Relaxed crystal structures

V2TeI2 (P-3m1), relaxed in r2SCAN+rVV10:
{"group": "P-3m1", "cell": {"a": 4.027, "c": 10.128}, "sites": [["Te", "1a", 0, 0, 0], ["V", "2d", "1/3", "2/3", 0.1653], ["I", "2d", "2/3", "1/3", 0.3256]]}

V2Te2I (P3m1), relaxed in r2SCAN+rVV10:
{"group": "P3m1", "cell": {"a": 3.999, "c": 10.002}, "sites": [["Te", "1a", 0, 0, 0], ["V", "1b", "1/3", "2/3", 0.1683], ["I", "1c", "2/3", "1/3", 0.3294], ["V", "1c", "2/3", "1/3", 0.8199], ["Te", "1b", "1/3", "2/3", 0.6789]]}

Fe2IBr3 (Pm), relaxed in r2SCAN+rVV10:
{"group": "Pm", "cell": {"a": 6.592, "b": 3.83, "c": 6.374, "beta": 89.96}, "sites": [["Fe", "1a", 0, 0, 0], ["Fe", "1b", 0.5037, 0.5, -0.0036], ["I", "1a", 0.3373, 0, 0.26], ["Br", "1b", 0.8341, 0.5, 0.2276], ["Br", "1a", 0.671, 0, 0.7699], ["Br", "1b", 0.1692, 0.5, 0.7714]]}

Fe2IBr3 (P1), relaxed in PBE+U:
{"group": "P1", "cell": {"a": 3.911, "b": 6.778, "c": 7.441, "alpha": 90.87, "beta": 90.04, "gamma": 90.2}, "sites": [["Fe", "1a", 0, 0, 0], ["Fe", "1a", 0.4954, 0.505, 0.0009], ["I", "1a", 0.9878, 0.3332, 0.7705], ["Br", "1a", 0.0103, 0.6694, 0.1984], ["Br", "1a", 0.4833, 0.1709, 0.1957], ["Br", "1a", 0.5119, 0.8335, 0.805]]}

VOBr (R-3m), relaxed in r2SCAN+rVV10:
{"group": "R-3m", "cell": {"a": 3.429, "c": 28.176}, "sites": [["V", "6c", 0, 0, 0.3785], ["O", "6c", 0, 0, 0.3067], ["Br", "6c", 0, 0, 0.1084]]}

VOBr (R-3m), relaxed in r2SCAN+U:
{"group": "R-3m", "cell": {"a": 3.457, "c": 29.024}, "sites": [["V", "6c", 0, 0, 0.7106], ["O", "6c", 0, 0, 0.6408], ["Br", "6c", 0, 0, 0.1053]]}

VBrF (R-3m), relaxed in r2SCAN+rVV10:
{"group": "R-3m", "cell": {"a": 3.543, "c": 29.489}, "sites": [["V", "6c", 0, 0, 0.724], ["F", "6c", 0, 0, 0.6382], ["Br", "6c", 0, 0, 0.1108]]}
